Relaxed crystal structures

BeGe2P2 (P-3m1), relaxed in r2SCAN+rVV10:
{"group": "P-3m1", "cell": {"a": 3.735, "c": 15.338}, "sites": [["Be", "2d", "1/3", "2/3", 0.1017], ["Ge", "2d", "1/3", "2/3", 0.5305], ["Ge", "2d", "1/3", "2/3", 0.6906], ["P", "2c", 0, 0, 0.0718], ["P", "2d", "1/3", "2/3", 0.2453]]}

BeGe2P2 (I41/amd), relaxed in r2SCAN+rVV10:
{"group": "I4_1/amd", "origin": 1, "cell": {"a": 3.753, "c": 26.127}, "sites": [["Be", "4a", 0, 0, 0], ["P", "8e", 0, 0, 0.2071], ["Ge", "8e", 0, 0, 0.4032]]}

BeGe2P2 (C2), relaxed in r2SCAN+rVV10:
{"group": "I2", "cell": {"a": 8.338, "b": 15.832, "c": 8.349, "beta": 89.87}, "sites": [["P", "2a", 0, 0, 0], ["Ge", "2a", 0, 0.3443, 0], ["P", "2a", 0, 0.6708, 0], ["P", "4c", 0.4135, 0.0102, 0.1902], ["P", "4c", 0.4221, 0.3447, 0.1936], ["Ge", "4c", 0.3988, 0.6761, 0.203], ["P", "4c", 0.2079, 0.0081, 0.6137], ["P", "4c", 0.2061, 0.3545, 0.5966], ["P", "4c", 0.174, 0.6749, 0.6133], ["Ge", "4c", 0.2049, 0.0911, 0.0826], ["Ge", "4c", 0.2099, 0.4303, 0.1094], ["Ge", "4c", 0.1901, 0.7651, 0.0991], ["Be", "4c", 0.9001, 0.9275, 0.202], ["Ge", "4c", 0.8799, 0.2599, 0.2077], ["Be", "4c", 0.9042, 0.5931, 0.1946], ["Be", "2b", 0.5, 0.9246, 0], ["Be", "2b", 0.5, 0.2592, 0], ["Ge", "2b", 0.5, 0.5842, 0]]}

BeGe2P2 (F222), relaxed in r2SCAN+rVV10:
{"group": "F222", "cell": {"a": 15.785, "b": 26.413, "c": 5.287}, "sites": [["Ge", "4a", 0, 0, 0], ["Be", "8e", 0.3326, 0, 0], ["Be", "8f", 0, 0.1983, 0], ["Be", "8f", 0, 0.4016, 0], ["Ge", "16k", 0.1632, 0.0963, -0.0177], ["Ge", "16k", 0.1574, 0.1992, 0.4966], ["Ge", "4d", 0.25, 0.25, 0.75], ["Ge", "8i", 0.25, 0.1475, 0.25], ["P", "8i", 0.25, 0.5423, 0.25], ["P", "8j", 0.0683, 0.25, 0.25], ["P", "16k", 0.0829, 0.0488, 0.2711], ["P", "16k", 0.0711, 0.1479, 0.7485]]}

BeGe2P2 (P-4), relaxed in r2SCAN+rVV10:
{"group": "P-4", "cell": {"a": 8.346, "c": 15.83}, "sites": [["Be", "1a", 0, 0, 0], ["Ge", "4h", 0.392, 0.1851, 0], ["Be", "4h", 0.3032, 0.898, 0.167], ["Ge", "4h", 0.0842, 0.2933, 0.174], ["Ge", "2f", 0.5, 0.5, 0.1748], ["Be", "2e", 0, 0, 0.3363], ["Ge", "4h", 0.3958, 0.2081, 0.3295], ["Be", "4h", 0.2002, 0.5987, 0.3371], ["Be", "1d", 0.5, 0.5, 0.5], ["Ge", "4h", 0.2894, 0.8905, 0.5044], ["P", "4h", 0.1067, 0.8211, 0.0851], ["P", "2g", 0, 0.5, 0.9061], ["Ge", "4h", 0.2908, 0.3974, 0.0863], ["P", "4h", 0.1923, 0.083, 0.2517], ["P", "4h", 0.383, 0.7046, 0.2527], ["P", "2g", 0, 0.5, 0.2644], ["P", "4h", 0.096, 0.8001, 0.4086], ["Ge", "2g", 0, 0.5, 0.5818], ["P", "4h", 0.3083, 0.4152, 0.4162]]}

BeGe2P2 (P1), relaxed in r2SCAN+rVV10:
{"group": "P1", "cell": {"a": 5.277, "b": 6.459, "c": 6.466, "alpha": 80.48, "beta": 65.91, "gamma": 65.82}, "sites": [["Ge", "1a", 0, 0, 0], ["P", "1a", 0.5709, 0.194, 0.6156], ["P", "1a", 0.1587, 0.3748, 0.2135], ["P", "1a", 0.8069, 0.5462, 0.7976], ["P", "1a", 0.4001, 0.7534, 0.4191], ["Be", "1a", 0.1504, 0.2911, 0.905], ["Be", "1a", 0.7425, 0.4669, 0.5118], ["Ge", "1a", 0.3462, 0.6619, 0.106], ["Ge", "1a", 0.9194, 0.8715, 0.7098], ["Ge", "1a", 0.5255, 0.0771, 0.3144]]}

BeGe2P2 (P2), relaxed in r2SCAN+rVV10:
{"group": "P2", "cell": {"a": 5.279, "b": 5.28, "c": 52.756, "beta": 90.02}, "sites": [["P", "1a", 0, 0.23, 0], ["P", "1c", 0.5, 0.7772, 0], ["Be", "2e", 0.2501, 0.0036, 0.0242], ["Ge", "2e", 0.7501, 0.5036, 0.0242], ["P", "2e", 0.0239, 0.7536, 0.0485], ["P", "2e", 0.4767, 0.2536, 0.0485], ["Be", "2e", 0.2504, 0.5036, 0.0727], ["Ge", "2e", 0.7504, 0.0036, 0.0727], ["P", "2e", 0.0006, 0.2771, 0.0969], ["P", "2e", 0.5006, 0.73, 0.0969], ["Be", "2e", 0.7507, 0.5036, 0.1211], ["Ge", "2e", 0.2508, 0.0035, 0.1211], ["P", "2e", 0.9773, 0.7536, 0.1454], ["P", "2e", 0.5245, 0.2536, 0.1454], ["Be", "2e", 0.7512, 0.0037, 0.1696], ["Ge", "2e", 0.251, 0.5035, 0.1696], ["P", "2e", 0.0012, 0.23, 0.1939], ["P", "2e", 0.5012, 0.7772, 0.1938], ["Be", "2e", 0.2516, 0.0032, 0.2181], ["Ge", "2e", 0.751, 0.5039, 0.2181], ["P", "2e", 0.0252, 0.7533, 0.2423], ["P", "2e", 0.478, 0.2534, 0.2423], ["Be", "2e", 0.2507, 0.5025, 0.2665], ["Ge", "2e", 0.7523, 0.0041, 0.2665], ["P", "2e", 0.0016, 0.2764, 0.291], ["P", "2e", 0.5021, 0.7294, 0.2904], ["Be", "2e", 0.7487, 0.5063, 0.315], ["Ge", "2e", 0.254, 0.0002, 0.3149], ["P", "2e", 0.9774, 0.7534, 0.3393], ["P", "2e", 0.5218, 0.2568, 0.3392], ["Be", "2e", 0.7641, 0.0174, 0.3626], ["Ge", "2e", 0.2517, 0.506, 0.3641], ["P", "2e", -0.0112, 0.2419, 0.3887], ["Ge", "2e", 0.5276, 0.7799, 0.3875], ["Ge", "2e", 0.2482, 0.0021, 0.4157], ["Ge", "2e", 0.7491, 0.5006, 0.4157], ["Ge", "2e", -0.0005, 0.75, 0.4438], ["Ge", "2e", 0.4977, 0.2526, 0.4439], ["Ge", "2e", 0.2522, 0.505, 0.4721], ["Ge", "2e", 0.7487, 0.0012, 0.4717], ["Ge", "1b", 0, 0.2523, 0.5], ["Ge", "1d", 0.5, 0.755, 0.5]]}

BeGe2P2 (P21), relaxed in r2SCAN+rVV10:
{"group": "P2_1", "cell": {"a": 11.139, "b": 6.147, "c": 18.586, "beta": 120.05}, "sites": [["Be", "2a", 0.107, 0.0015, 0.1307], ["Be", "2a", 0.105, 0.0018, 0.33], ["Be", "2a", 0.1117, 0.0013, 0.5346], ["Be", "2a", 0.1133, 0, 0.7361], ["Ge", "2a", 0.1114, -0.0001, 0.9335], ["Ge", "2a", 0.4381, 0.006, 0.1229], ["Ge", "2a", 0.4268, -0.0195, 0.3258], ["Ge", "2a", 0.4264, -0.0184, 0.5301], ["Ge", "2a", 0.4375, -0.0212, 0.7415], ["Be", "2a", 0.4446, 0.0014, 0.9348], ["Ge", "2a", 0.7753, 0.0023, 0.1322], ["Ge", "2a", 0.7904, 0.0058, 0.3374], ["Ge", "2a", 0.7923, 0.0074, 0.5386], ["Ge", "2a", 0.792, 0.0068, 0.7378], ["Be", "2a", 0.7771, 0.002, 0.9334], ["P", "2a", 0.1137, 0.3626, 0.1285], ["P", "2a", 0.0928, 0.3606, 0.3269], ["P", "2a", 0.0947, 0.3604, 0.5277], ["P", "2a", 0.1016, 0.3607, 0.7322], ["P", "2a", 0.1084, 0.3855, 0.9375], ["P", "2a", 0.4366, 0.3857, 0.12], ["Ge", "2a", 0.4422, 0.3683, 0.3284], ["Ge", "2a", 0.4424, 0.369, 0.5325], ["Ge", "2a", 0.4436, 0.3697, 0.7381], ["P", "2a", 0.45, 0.3602, 0.9428], ["P", "2a", 0.7708, 0.3868, 0.1349], ["P", "2a", 0.795, 0.3858, 0.3363], ["P", "2a", 0.8043, 0.3861, 0.5418], ["P", "2a", 0.8039, 0.3856, 0.7423], ["P", "2a", 0.7852, 0.3629, 0.9319]]}

BeGe2P2 (Pnna), relaxed in r2SCAN+rVV10:
{"group": "Pnna", "cell": {"a": 14.429, "b": 5.104, "c": 5.139}, "sites": [["Be", "4c", 0.25, 0, 0.0226], ["P", "4d", 0.3347, 0.25, 0.25], ["P", "4d", 0.6716, 0.25, 0.25], ["Ge", "8e", 0.0752, 0.9259, 0.5774]]}

BeGe2P2 (P222), relaxed in r2SCAN+rVV10:
{"group": "P222", "cell": {"a": 10.555, "b": 26.351, "c": 5.283}, "sites": [["Ge", "1a", 0, 0, 0], ["Be", "2n", 0, 0.1001, 0.5], ["Be", "2m", 0, 0.1983, 0], ["Ge", "2n", 0, 0.2981, 0.5], ["Be", "2m", 0, 0.3982, 0], ["Be", "1g", 0, 0.5, 0.5], ["Be", "2j", 0.2464, 0, 0.5], ["Ge", "4u", 0.2423, 0.0972, -0.0164], ["Ge", "4u", 0.2426, 0.2011, 0.5159], ["Be", "4u", 0.247, 0.2984, -0.0013], ["Ge", "4u", 0.2406, 0.3954, 0.4797], ["Ge", "2k", 0.2331, 0.5, 0], ["Be", "1b", 0.5, 0, 0], ["Ge", "2p", 0.5, 0.0935, 0.5], ["Ge", "2o", 0.5, 0.2047, 0], ["Be", "2p", 0.5, 0.2984, 0.5], ["Ge", "2o", 0.5, 0.3923, 0], ["Ge", "1h", 0.5, 0.5, 0.5], ["P", "4u", 0.1222, 0.0496, 0.2715], ["P", "4u", 0.1074, 0.1492, 0.7498], ["P", "4u", 0.1226, 0.2488, 0.228], ["P", "4u", 0.1221, 0.3478, 0.7704], ["P", "4u", 0.104, 0.4484, 0.2489], ["P", "4u", 0.3714, 0.0419, 0.7494], ["Ge", "4u", 0.372, 0.1491, 0.2499], ["P", "4u", 0.3717, 0.2564, 0.7504], ["P", "4u", 0.3716, 0.3403, 0.2487], ["Ge", "4u", 0.368, 0.4467, 0.7497]]}

BeGe2P2 (I-4m2), relaxed in r2SCAN+rVV10:
{"group": "I-4m2", "cell": {"a": 3.745, "c": 26.199}, "sites": [["Be", "4e", 0, 0, 0.4032], ["Ge", "2a", 0, 0, 0], ["Ge", "2c", 0, 0.5, 0.25], ["Ge", "4e", 0, 0, 0.1937], ["P", "4f", 0, 0.5, 0.0538], ["P", "4f", 0, 0.5, 0.6398]]}

BeGe2P2 (P-4m2), relaxed in r2SCAN+rVV10:
{"group": "P-4m2", "cell": {"a": 3.744, "c": 26.207}, "sites": [["Ge", "1a", 0, 0, 0], ["P", "2g", 0, 0.5, 0.0538], ["Be", "2f", 0.5, 0.5, 0.0968], ["P", "2g", 0, 0.5, 0.8601], ["Ge", "2e", 0, 0, 0.1937], ["P", "2g", 0, 0.5, 0.2475], ["Be", "2f", 0.5, 0.5, 0.2905], ["P", "2g", 0, 0.5, 0.6665], ["Ge", "2e", 0, 0, 0.3874], ["Ge", "2g", 0, 0.5, 0.4437], ["Ge", "1c", 0.5, 0.5, 0.5]]}
